Relaxed structures from a DFT study of Co on Hf's site in HfZrO4 (Pc)

They can include metastable forms and reference structures, such as a clean host or a free molecule. Learned potentials proposed many of the starting structures, and made any amorphous part.

A periodic cell (CoHf23O96Zr24, charge -1, net moment 4 μB), relaxed in HSE06:
144
Lattice="-5.2703 -10.0914 5.0721 -5.2277 5.0457 -10.1443 5.2845 -5.0457 -10.1443" pbc="T T T"
Zr -0.095 -1.215 -17.729
O -1.517 -5.015 -16.609
O -1.366 0.112 -16.457
O -0.64 -2.314 -15.871
Hf -2.414 -6.201 -15.225
Hf -2.407 -1.221 -15.186
Co 0.341 -3.692 -15.102
O -3.805 -5.231 -13.954
O -1.16 -4.822 -14.027
O -3.79 -0.186 -13.96
O -1.16 0.178 -13.942
O -4.516 -7.914 -13.407
O -1.887 -7.204 -13.402
O -4.515 -2.867 -13.421
O -1.911 -2.147 -13.359
O 0.746 -2.857 -13.327
Zr -2.745 -8.893 -12.673
Zr -5.376 -6.229 -12.672
Zr -0.125 -6.16 -12.745
Zr -2.733 -3.875 -12.709
Zr 2.505 -3.862 -12.671
Zr -0.122 -1.183 -12.655
Zr -2.75 1.174 -12.681
O -4.015 -10.28 -11.393
O -1.387 -9.905 -11.402
O -4 -5.231 -11.408
O 1.254 -5.24 -11.402
O 3.878 -4.865 -11.391
O -1.366 -4.848 -11.433
O -4.008 -0.193 -11.412
O -1.388 0.191 -11.392
O -3.322 -7.904 -10.861
O -5.954 -7.259 -10.876
O -0.691 -7.224 -10.883
O -3.308 -2.864 -10.86
O -5.949 -2.2 -10.898
O -3.317 2.188 -10.881
O 1.944 -2.864 -10.842
O -0.681 -2.176 -10.83
Hf -2.413 -6.217 -10.158
Hf -5.052 1.165 -10.156
Hf -2.426 -11.263 -10.131
Hf -5.054 -8.925 -10.131
Hf 0.192 -8.898 -10.149
Hf 2.835 -6.227 -10.132
Hf -5.044 -3.859 -10.133
Hf 0.213 -3.871 -10.143
Hf -2.43 -1.178 -10.133
O -3.803 -10.267 -8.867
O -1.176 -9.9 -8.871
O -3.802 -5.229 -8.879
O 1.46 -5.224 -8.875
O -6.424 -4.884 -8.879
O -1.175 -4.866 -8.894
O 4.093 -4.879 -8.857
O -3.809 -0.177 -8.875
O -6.428 0.181 -8.917
O -1.178 0.175 -8.864
O -7.156 -2.209 -8.385
O -4.53 2.185 -8.365
O -1.906 -12.261 -8.33
O -4.543 -7.917 -8.334
O 0.705 -7.905 -8.349
O -7.163 -7.231 -8.338
O -1.917 -7.218 -8.345
O 3.356 -7.225 -8.312
O -4.54 -2.864 -8.334
O 0.725 -2.88 -8.319
O -1.909 -2.175 -8.326
Zr -0.144 -11.275 -7.603
Zr -2.768 -8.901 -7.597
Zr 2.483 -8.93 -7.609
Zr -5.395 -6.229 -7.597
Zr -0.14 -6.225 -7.611
Zr -8.015 -3.853 -7.599
Zr -2.782 -3.854 -7.606
Zr 2.499 -3.879 -7.587
Zr -0.142 -1.189 -7.594
Zr -5.402 -1.141 -7.558
Zr -2.803 1.174 -7.565
O -4.03 -10.272 -6.318
O 1.163 -10.258 -6.329
O -1.424 -9.911 -6.324
O -9.286 -5.238 -6.323
O -4.028 -5.227 -6.331
O 1.226 -5.235 -6.334
O -6.66 -4.876 -6.33
O -1.401 -4.859 -6.344
O -4.04 -0.164 -6.312
O -1.393 0.188 -6.324
O -0.714 -12.287 -5.788
O -3.344 -7.895 -5.795
O 1.918 -7.912 -5.791
O -5.963 -7.236 -5.783
O -0.717 -7.235 -5.81
O -8.602 -2.855 -5.806
O -3.333 -2.854 -5.793
O 1.93 -2.867 -5.787
O -5.973 -2.222 -5.794
O -0.71 -2.183 -5.787
O -3.315 2.198 -5.771
Hf 0.188 -13.967 -5.066
Hf -2.445 -11.272 -5.059
Hf -5.079 -8.92 -5.056
Hf 0.166 -8.915 -5.07
Hf -7.703 -6.231 -5.058
Hf -2.447 -6.213 -5.076
Hf -5.071 -3.867 -5.062
Hf 0.182 -3.868 -5.079
Hf -2.479 -1.143 -5.072
O -3.819 -10.272 -3.794
O -1.196 -9.918 -3.798
O -9.072 -5.225 -3.792
O -3.818 -5.224 -3.802
O -6.448 -4.862 -3.799
O -1.193 -4.866 -3.819
O -3.816 -0.141 -3.798
O -1.19 0.183 -3.8
O -1.92 -12.279 -3.254
O -4.549 -7.914 -3.259
O -1.919 -7.231 -3.283
O 0.701 -2.875 -3.266
O -4.546 -2.846 -3.273
O -1.932 -2.164 -3.259
O -7.183 -7.226 -3.249
Zr -2.78 -8.908 -2.524
Zr -5.415 -6.231 -2.524
Zr -0.153 -6.231 -2.544
Zr -2.787 -3.85 -2.532
Zr -0.155 -1.185 -2.531
O -4.035 -10.281 -1.252
O -1.407 -9.917 -1.256
O -4.045 -5.22 -1.264
O -1.408 -4.867 -1.284
O -3.352 -7.901 -0.732
O -5.968 -7.228 -0.711
O -3.336 -2.866 -0.706
O -0.722 -2.197 -0.726
Hf -2.452 -11.268 0.008
Hf -5.083 -8.917 0.008
Hf -2.448 -6.22 -0.001
O -3.828 -10.271 1.272
O -3.838 -5.238 1.263
O -4.568 -7.919 1.809

A periodic cell (CoHf23O96Zr24, charge -2, net moment 3 μB), relaxed in HSE06:
144
Lattice="-5.2703 -10.0914 5.0721 -5.2277 5.0457 -10.1443 5.2845 -5.0457 -10.1443" pbc="T T T"
Zr -0.119 -1.245 -17.676
O -1.465 -4.973 -16.563
O -1.375 0.209 -16.461
O -0.711 -2.183 -15.955
Hf -2.407 -6.204 -15.215
Hf -2.38 -1.209 -15.214
Co 0.252 -3.815 -15.113
O -3.818 -5.238 -13.953
O -1.21 -4.858 -13.967
O -3.798 -0.18 -13.956
O -1.162 0.183 -13.946
O -4.526 -7.91 -13.401
O -1.888 -7.228 -13.407
O -4.519 -2.875 -13.411
O -1.91 -2.153 -13.374
O 0.762 -2.857 -13.283
Zr -2.749 -8.905 -12.672
Zr -5.374 -6.224 -12.671
Zr -0.125 -6.177 -12.728
Zr -2.731 -3.88 -12.707
Zr 2.474 -3.873 -12.685
Zr -0.12 -1.201 -12.668
Zr -2.749 1.17 -12.689
O -4.02 -10.243 -11.403
O -1.389 -9.912 -11.402
O -3.997 -5.223 -11.405
O 1.244 -5.239 -11.385
O 3.877 -4.863 -11.398
O -1.368 -4.85 -11.409
O -4.004 -0.191 -11.418
O -1.386 0.194 -11.394
O -3.322 -7.889 -10.858
O -5.94 -7.222 -10.855
O -0.693 -7.23 -10.866
O -3.306 -2.859 -10.852
O -5.94 -2.191 -10.883
O -3.317 2.19 -10.892
O 1.959 -2.88 -10.809
O -0.681 -2.173 -10.827
Hf -5.05 1.17 -10.16
Hf -2.444 -11.284 -10.145
Hf -5.06 -8.915 -10.138
Hf 0.195 -8.907 -10.143
Hf -2.414 -6.216 -10.147
Hf 2.836 -6.221 -10.136
Hf -5.04 -3.854 -10.13
Hf 0.208 -3.868 -10.139
Hf -2.427 -1.17 -10.132
O -3.806 -10.269 -8.876
O -1.175 -9.9 -8.867
O -3.801 -5.225 -8.874
O 1.451 -5.229 -8.87
O -6.425 -4.874 -8.875
O -1.175 -4.864 -8.878
O 4.085 -4.883 -8.859
O -3.815 -0.17 -8.892
O -6.427 0.183 -8.905
O -1.172 0.168 -8.871
O -7.157 -2.2 -8.367
O -4.529 2.195 -8.395
O -1.903 -12.273 -8.342
O -4.539 -7.916 -8.327
O 0.704 -7.913 -8.339
O -7.162 -7.227 -8.34
O -1.918 -7.217 -8.333
O 3.337 -7.235 -8.344
O -4.538 -2.864 -8.32
O 0.715 -2.875 -8.316
O -1.915 -2.173 -8.32
Zr -0.147 -11.279 -7.604
Zr -2.768 -8.912 -7.603
Zr 2.495 -8.925 -7.594
Zr -5.397 -6.23 -7.599
Zr -0.135 -6.228 -7.606
Zr -8.018 -3.851 -7.593
Zr -2.776 -3.853 -7.594
Zr 2.495 -3.872 -7.6
Zr -0.143 -1.182 -7.593
Zr -5.386 -1.136 -7.557
Zr -2.813 1.188 -7.555
O -4.024 -10.28 -6.323
O 1.184 -10.269 -6.329
O -1.414 -9.912 -6.326
O -9.288 -5.238 -6.329
O -4.027 -5.238 -6.328
O 1.232 -5.231 -6.336
O -6.659 -4.876 -6.327
O -1.396 -4.865 -6.338
O -3.963 -0.237 -6.346
O -1.369 0.205 -6.325
O -3.329 2.25 -5.863
O -0.706 -12.283 -5.782
O -3.336 -7.906 -5.789
O 1.902 -7.913 -5.788
O -5.956 -7.24 -5.793
O -0.715 -7.236 -5.8
O -8.597 -2.858 -5.8
O -3.319 -2.885 -5.765
O 1.925 -2.852 -5.788
O -5.962 -2.217 -5.786
O -0.71 -2.184 -5.793
Hf 0.187 -13.978 -5.057
Hf -2.441 -11.277 -5.059
Hf -5.078 -8.926 -5.063
Hf 0.173 -8.919 -5.071
Hf -7.703 -6.232 -5.057
Hf -2.444 -6.219 -5.074
Hf -5.068 -3.872 -5.056
Hf 0.188 -3.867 -5.076
Hf -2.475 -1.143 -5.077
O -3.819 -10.275 -3.798
O -1.2 -9.912 -3.798
O -9.051 -5.207 -3.806
O -3.815 -5.237 -3.798
O -6.439 -4.873 -3.799
O -1.192 -4.87 -3.817
O -3.811 -0.228 -3.756
O -1.195 0.18 -3.807
O -4.544 -7.92 -3.26
O -7.162 -7.234 -3.272
O -1.917 -7.229 -3.275
O -4.559 -2.879 -3.251
O 0.708 -2.867 -3.273
O -1.918 -2.185 -3.259
O -1.921 -12.264 -3.244
Zr -2.778 -8.909 -2.529
Zr -5.412 -6.236 -2.524
Zr -0.146 -6.229 -2.547
Zr -2.788 -3.852 -2.531
Zr -0.162 -1.183 -2.534
O -4.026 -10.278 -1.256
O -1.403 -9.901 -1.255
O -4.04 -5.227 -1.257
O -1.406 -4.869 -1.279
O -3.344 -7.901 -0.728
O -5.956 -7.224 -0.708
O -3.342 -2.864 -0.711
O -0.726 -2.197 -0.739
Hf -2.45 -11.262 0.006
Hf -5.082 -8.917 0.004
Hf -2.445 -6.219 0.005
O -3.828 -10.266 1.27
O -3.832 -5.234 1.27
O -4.566 -7.917 1.81

A periodic cell (CoHf23O96Zr24, charge -3, net moment 2 μB), relaxed in HSE06:
144
Lattice="-5.2703 -10.0914 5.0721 -5.2277 5.0457 -10.1443 5.2845 -5.0457 -10.1443" pbc="T T T"
Zr -0.123 -1.243 -17.684
O -1.505 -5.02 -16.603
O -1.377 0.247 -16.475
O -0.722 -2.129 -15.981
Hf -2.403 -6.189 -15.208
Hf -2.376 -1.194 -15.225
Co 0.428 -3.401 -14.821
O -3.846 -5.247 -13.958
O -3.815 -0.178 -13.968
O -1.187 0.201 -13.963
O -1.271 -4.853 -13.941
O -4.53 -7.912 -13.391
O -1.881 -7.237 -13.407
O -4.528 -2.881 -13.407
O -1.939 -2.125 -13.344
O 0.671 -2.978 -12.856
Zr -0.125 -6.135 -12.751
Zr -2.745 -8.9 -12.667
Zr -5.371 -6.216 -12.665
Zr -2.731 -3.887 -12.719
Zr 2.482 -3.896 -12.654
Zr -2.755 1.169 -12.704
Zr -0.146 -1.198 -12.644
O -4.02 -10.24 -11.399
O -1.392 -9.911 -11.4
O 1.271 -5.287 -11.371
O -3.985 -5.219 -11.405
O 3.896 -4.866 -11.401
O -1.354 -4.836 -11.403
O -4.002 -0.188 -11.439
O -1.38 0.195 -11.408
O -0.691 -7.226 -10.864
O -5.935 -2.185 -10.885
O -3.313 2.19 -10.902
O -3.319 -7.888 -10.848
O -5.925 -7.203 -10.832
O -3.301 -2.863 -10.833
O 2.033 -2.938 -10.669
O -0.677 -2.124 -10.731
Hf 0.224 -3.855 -10.167
Hf -5.052 1.169 -10.172
Hf -2.46 -11.29 -10.144
Hf -5.067 -8.916 -10.141
Hf 0.191 -8.904 -10.144
Hf -2.404 -6.208 -10.147
Hf 2.834 -6.223 -10.137
Hf -5.037 -3.847 -10.124
Hf -2.436 -1.169 -10.128
O -3.828 -10.287 -8.858
O -1.189 -9.899 -8.866
O -3.801 -5.226 -8.87
O 1.439 -5.239 -8.868
O -6.422 -4.873 -8.873
O -1.173 -4.853 -8.885
O 4.079 -4.876 -8.868
O -3.838 -0.158 -8.93
O -6.436 0.193 -8.919
O -1.186 0.179 -8.873
O -7.16 -2.211 -8.385
O -4.527 2.2 -8.411
O -1.953 -12.268 -8.321
O -4.544 -7.926 -8.316
O 0.692 -7.919 -8.333
O -7.167 -7.218 -8.332
O -1.923 -7.214 -8.327
O 3.329 -7.23 -8.341
O -4.546 -2.87 -8.306
O 0.695 -2.887 -8.285
O -1.938 -2.152 -8.29
Zr -0.158 -11.276 -7.603
Zr -2.774 -8.918 -7.601
Zr 2.49 -8.927 -7.594
Zr -5.396 -6.229 -7.601
Zr -0.137 -6.219 -7.617
Zr 2.485 -3.867 -7.618
Zr -8.015 -3.847 -7.589
Zr -2.779 -3.845 -7.586
Zr -0.15 -1.18 -7.595
Zr -2.82 1.164 -7.57
Zr -5.388 -1.123 -7.544
O -3.859 -0.352 -6.437
O -4.014 -10.293 -6.308
O 1.164 -10.26 -6.333
O -1.418 -9.908 -6.324
O -9.283 -5.238 -6.327
O -4.026 -5.246 -6.326
O 1.238 -5.232 -6.341
O -6.656 -4.876 -6.325
O -1.389 -4.865 -6.345
O -1.337 0.232 -6.324
O -3.294 2.261 -5.917
O -0.695 -12.273 -5.772
O -3.334 -7.91 -5.782
O 1.907 -7.916 -5.777
O -5.95 -7.241 -5.792
O -0.715 -7.228 -5.797
O -8.591 -2.855 -5.796
O 1.93 -2.854 -5.779
O -5.951 -2.214 -5.775
O -0.707 -2.174 -5.787
O -3.295 -2.922 -5.723
Hf 0.195 -13.975 -5.056
Hf -5.077 -8.929 -5.059
Hf 0.167 -8.914 -5.074
Hf -7.697 -6.237 -5.053
Hf -2.446 -6.213 -5.077
Hf 0.188 -3.864 -5.086
Hf -2.476 -1.129 -5.083
Hf -2.437 -11.276 -5.041
Hf -5.063 -3.868 -5.046
O -3.827 -10.277 -3.79
O -1.211 -9.903 -3.796
O -9.045 -5.199 -3.807
O -3.82 -5.243 -3.793
O -6.435 -4.874 -3.794
O -1.199 -4.864 -3.827
O -3.802 -0.215 -3.759
O -1.184 0.174 -3.813
O -4.544 -7.924 -3.254
O -7.15 -7.238 -3.28
O -1.922 -7.225 -3.276
O 0.707 -2.867 -3.279
O -1.92 -12.238 -3.202
O -4.561 -2.869 -3.24
O -1.916 -2.18 -3.24
Zr -0.149 -6.225 -2.558
Zr -2.778 -8.909 -2.526
Zr -5.417 -6.239 -2.518
Zr -2.795 -3.844 -2.533
Zr -0.158 -1.182 -2.537
O -4.013 -10.283 -1.255
O -1.393 -9.89 -1.252
O -4.042 -5.227 -1.256
O -1.404 -4.869 -1.292
O -3.341 -7.899 -0.73
O -5.944 -7.206 -0.68
O -3.331 -2.886 -0.69
O -0.724 -2.192 -0.738
Hf -2.445 -11.26 0.005
Hf -5.079 -8.917 0.002
Hf -2.444 -6.212 0.003
O -3.821 -10.26 1.27
O -3.841 -5.242 1.27
O -4.582 -7.92 1.826

A periodic cell (CoHf23O96Zr24, charge -1, net moment 4 μB), relaxed in DD-r2SCAN (20.5% exact exchange):
144
Lattice="-5.2573 -10.0683 5.0593 -5.2122 5.0342 -10.1186 5.2723 -5.0342 -10.1186" pbc="T T T"
Zr -0.089 -1.21 -17.681
O -1.494 -4.99 -16.556
O -1.35 0.119 -16.412
O -0.633 -2.303 -15.816
Hf -2.403 -6.181 -15.186
Co 0.335 -3.693 -15.051
Hf -2.396 -1.214 -15.147
O -1.158 -4.799 -13.992
O -3.798 -5.223 -13.919
O -3.785 -0.191 -13.926
O -1.161 0.187 -13.907
O -4.508 -7.904 -13.36
O -1.888 -7.172 -13.355
O -4.508 -2.87 -13.373
O 0.737 -2.86 -13.278
O -1.91 -2.129 -13.314
Zr -0.121 -6.144 -12.71
Zr -2.722 -3.864 -12.675
Zr -2.733 -8.872 -12.639
Zr -5.357 -6.211 -12.639
Zr 2.503 -3.851 -12.638
Zr -0.117 -1.176 -12.622
Zr -2.739 1.172 -12.648
O -3.992 -10.257 -11.362
O -1.372 -9.877 -11.37
O -3.978 -5.22 -11.377
O 1.262 -5.23 -11.373
O -1.351 -4.831 -11.401
O 3.88 -4.847 -11.36
O -3.986 -0.194 -11.381
O -1.373 0.197 -11.361
O -5.927 -2.188 -10.855
O -3.307 -7.887 -10.818
O -5.932 -7.235 -10.833
O -0.683 -7.202 -10.84
O -3.294 -2.859 -10.817
O 1.946 -2.861 -10.798
O -0.673 -2.164 -10.786
O -3.303 2.182 -10.839
Hf -2.419 -11.236 -10.105
Hf -5.039 -8.905 -10.104
Hf 0.194 -8.879 -10.12
Hf -2.405 -6.198 -10.13
Hf 2.83 -6.208 -10.105
Hf 0.214 -3.862 -10.117
Hf -5.029 -3.85 -10.106
Hf -2.421 -1.17 -10.105
Hf -5.036 1.162 -10.129
O -3.797 -5.223 -8.857
O 1.45 -5.217 -8.854
O -6.412 -4.863 -8.857
O -1.178 -4.844 -8.872
O -3.804 -0.181 -8.855
O -6.418 0.192 -8.894
O -3.799 -10.25 -8.846
O -1.179 -9.869 -8.85
O 4.077 -4.859 -8.835
O -1.181 0.185 -8.842
O -7.142 -2.19 -8.351
O -1.907 -12.22 -8.296
O -4.536 -7.909 -8.3
O 0.698 -7.897 -8.314
O -7.15 -7.201 -8.304
O -1.917 -7.188 -8.311
O 3.341 -7.195 -8.279
O -4.533 -2.866 -8.3
O 0.718 -2.882 -8.285
O -1.91 -2.157 -8.291
O -4.523 2.171 -8.333
Zr -0.139 -11.245 -7.582
Zr -2.757 -8.881 -7.577
Zr 2.482 -8.908 -7.587
Zr -5.377 -6.212 -7.577
Zr -0.136 -6.207 -7.59
Zr 2.496 -3.87 -7.567
Zr -7.99 -3.843 -7.577
Zr -2.77 -3.845 -7.585
Zr -0.139 -1.182 -7.574
Zr -5.383 -1.135 -7.539
Zr -2.794 1.172 -7.542
O -4.008 -10.251 -6.3
O 1.173 -10.237 -6.31
O -1.408 -9.882 -6.306
O -9.25 -5.227 -6.305
O -4.006 -5.218 -6.313
O 1.235 -5.226 -6.316
O -6.631 -4.859 -6.311
O -1.386 -4.842 -6.325
O -4.016 -0.172 -6.296
O -1.377 0.194 -6.305
O -0.706 -12.252 -5.758
O -3.33 -7.879 -5.765
O 1.917 -7.896 -5.76
O -5.942 -7.213 -5.753
O -0.709 -7.212 -5.779
O -3.317 -2.852 -5.762
O 1.931 -2.863 -5.757
O -8.573 -2.849 -5.776
O -5.952 -2.21 -5.764
O -0.703 -2.172 -5.757
O -3.306 2.188 -5.739
Hf 0.19 -13.935 -5.05
Hf 0.168 -8.895 -5.055
Hf -2.439 -6.195 -5.061
Hf 0.183 -3.86 -5.065
Hf -2.47 -1.137 -5.059
Hf -2.436 -11.242 -5.044
Hf -5.064 -8.9 -5.041
Hf -7.681 -6.212 -5.043
Hf -5.056 -3.858 -5.049
O -3.815 -10.254 -3.785
O -1.198 -9.885 -3.789
O -9.054 -5.218 -3.783
O -3.815 -5.218 -3.792
O -6.437 -4.841 -3.79
O -1.197 -4.844 -3.81
O -3.815 -0.137 -3.796
O -1.193 0.192 -3.791
O -1.921 -7.201 -3.262
O -4.541 -2.848 -3.252
O -1.921 -12.237 -3.233
O -4.543 -7.905 -3.238
O -7.17 -7.196 -3.227
O 0.693 -2.877 -3.246
O -1.935 -2.144 -3.237
Zr -2.77 -8.887 -2.516
Zr -5.398 -6.213 -2.516
Zr -0.15 -6.213 -2.537
Zr -2.777 -3.841 -2.525
Zr -0.152 -1.178 -2.523
O -1.393 -9.887 -1.25
O -4.024 -5.21 -1.258
O -1.395 -4.85 -1.278
O -4.014 -10.26 -1.247
O -3.339 -7.885 -0.716
O -5.949 -7.206 -0.694
O -3.323 -2.862 -0.689
O -0.716 -2.185 -0.71
Hf -2.445 -11.238 0.009
Hf -5.069 -8.897 0.009
Hf -2.441 -6.201 0
O -3.825 -10.253 1.268
O -3.835 -5.231 1.26
O -4.563 -7.909 1.817

A periodic cell (CoHf23O96Zr24, charge -2, net moment 3 μB), relaxed in DD-r2SCAN (20.5% exact exchange):
144
Lattice="-5.2573 -10.0683 5.0593 -5.2122 5.0342 -10.1186 5.2723 -5.0342 -10.1186" pbc="T T T"
Zr -0.113 -1.237 -17.633
O -1.443 -4.948 -16.512
O -1.359 0.215 -16.42
O -0.702 -2.171 -15.903
Hf -2.396 -6.184 -15.177
Hf -2.371 -1.202 -15.177
Co 0.245 -3.815 -15.083
O -3.812 -5.232 -13.92
O -1.211 -4.839 -13.932
O -3.794 -0.186 -13.924
O -1.165 0.191 -13.914
O -4.52 -7.902 -13.356
O -1.89 -7.199 -13.362
O -4.514 -2.879 -13.366
O -1.911 -2.136 -13.331
O 0.75 -2.862 -13.238
Zr -0.122 -6.161 -12.695
Zr -2.72 -3.87 -12.675
Zr 2.47 -3.865 -12.655
Zr -2.739 1.167 -12.657
Zr -2.739 -8.885 -12.64
Zr -5.357 -6.206 -12.639
Zr -0.116 -1.196 -12.638
O -3.998 -10.222 -11.372
O -1.375 -9.885 -11.371
O -3.976 -5.214 -11.376
O 1.252 -5.23 -11.357
O -1.355 -4.833 -11.379
O 3.877 -4.846 -11.37
O -3.984 -0.193 -11.388
O -1.372 0.198 -11.366
O -3.304 2.183 -10.852
O -3.308 -7.874 -10.817
O -5.919 -7.199 -10.813
O -0.686 -7.208 -10.825
O -3.293 -2.855 -10.811
O 1.959 -2.877 -10.768
O -5.92 -2.18 -10.841
O -0.675 -2.163 -10.786
Hf -2.438 -11.258 -10.12
Hf -5.045 -8.895 -10.113
Hf 0.196 -8.888 -10.117
Hf -2.406 -6.198 -10.121
Hf 2.83 -6.203 -10.112
Hf 0.209 -3.861 -10.114
Hf -5.026 -3.847 -10.105
Hf -2.42 -1.163 -10.107
Hf -5.036 1.167 -10.134
O -3.803 -10.252 -8.856
O -3.798 -5.219 -8.854
O 1.44 -5.223 -8.852
O -6.415 -4.852 -8.855
O -1.179 -4.844 -8.858
O -3.813 -0.176 -8.873
O -6.417 0.192 -8.883
O -1.177 0.178 -8.851
O -1.179 -9.869 -8.847
O 4.067 -4.862 -8.841
O -4.523 2.18 -8.364
O -1.905 -12.233 -8.309
O -4.533 -7.908 -8.294
O 0.697 -7.906 -8.306
O -7.15 -7.198 -8.308
O -1.919 -7.189 -8.3
O 3.322 -7.204 -8.313
O -4.533 -2.868 -8.288
O 0.706 -2.879 -8.284
O -7.144 -2.18 -8.334
O -1.917 -2.155 -8.288
Zr -0.144 -11.249 -7.585
Zr -2.758 -8.892 -7.584
Zr 2.493 -8.903 -7.573
Zr -5.38 -6.213 -7.58
Zr -0.132 -6.212 -7.587
Zr 2.49 -3.863 -7.583
Zr -7.994 -3.842 -7.573
Zr -2.766 -3.845 -7.575
Zr -0.141 -1.176 -7.575
Zr -5.37 -1.132 -7.54
Zr -2.804 1.184 -7.536
O -4.003 -10.26 -6.307
O 1.194 -10.248 -6.312
O -1.4 -9.884 -6.309
O -9.254 -5.228 -6.311
O -4.006 -5.229 -6.312
O 1.239 -5.222 -6.319
O -6.632 -4.86 -6.31
O -1.383 -4.849 -6.32
O -3.943 -0.242 -6.332
O -1.356 0.209 -6.309
O -0.699 -12.249 -5.753
O -3.323 -7.891 -5.76
O 1.902 -7.897 -5.759
O -5.937 -7.217 -5.764
O -0.708 -7.214 -5.771
O -8.57 -2.853 -5.771
O 1.925 -2.849 -5.76
O -5.943 -2.206 -5.758
O -0.704 -2.174 -5.765
O -3.318 2.237 -5.832
O -3.305 -2.883 -5.735
Hf 0.174 -8.9 -5.058
Hf -2.438 -6.201 -5.061
Hf 0.188 -3.86 -5.063
Hf -2.467 -1.138 -5.064
Hf 0.187 -13.945 -5.044
Hf -2.435 -11.247 -5.047
Hf -5.065 -8.906 -5.05
Hf -7.683 -6.215 -5.044
Hf -5.055 -3.864 -5.043
O -3.817 -10.258 -3.791
O -1.204 -9.881 -3.791
O -9.037 -5.204 -3.796
O -3.814 -5.232 -3.791
O -6.43 -4.853 -3.792
O -1.197 -4.849 -3.81
O -3.809 -0.23 -3.756
O -1.199 0.188 -3.801
O -7.151 -7.205 -3.252
O -1.92 -7.2 -3.255
O 0.699 -2.871 -3.254
O -1.924 -12.223 -3.224
O -4.54 -7.912 -3.241
O -4.554 -2.882 -3.232
O -1.92 -2.167 -3.239
Zr -2.77 -8.889 -2.523
Zr -5.397 -6.218 -2.518
Zr -0.144 -6.212 -2.541
Zr -2.779 -3.844 -2.525
Zr -0.159 -1.177 -2.528
O -4.007 -10.257 -1.252
O -1.39 -9.873 -1.251
O -4.021 -5.218 -1.252
O -1.395 -4.853 -1.274
O -3.332 -7.886 -0.713
O -5.938 -7.202 -0.692
O -3.329 -2.861 -0.696
O -0.721 -2.186 -0.724
Hf -2.444 -11.232 0.006
Hf -5.069 -8.897 0.004
Hf -2.44 -6.201 0.005
O -3.826 -10.249 1.265
O -3.83 -5.228 1.265
O -4.562 -7.908 1.817
